Relaxed crystal structures

Ba2ThO4 (Pbam), relaxed in HSE06:
{"group": "Pbam", "cell": {"a": 6.444, "b": 11.163, "c": 3.735}, "sites": [["Ba", "4g", 0.0551, 0.3219, 0], ["Th", "2b", 0, 0, 0.5], ["O", "4g", 0.2168, 0.0411, 0], ["O", "4h", 0.1409, 0.8131, 0.5]]}

Sr2TiO4 (Pbam), relaxed in HSE06:
{"group": "Pbam", "cell": {"a": 6.003, "b": 9.853, "c": 3.244}, "sites": [["Sr", "4g", 0.0751, 0.3206, 0], ["Ti", "2b", 0, 0, 0.5], ["O", "4g", 0.2042, 0.0483, 0], ["O", "4h", 0.1212, 0.8222, 0.5]]}
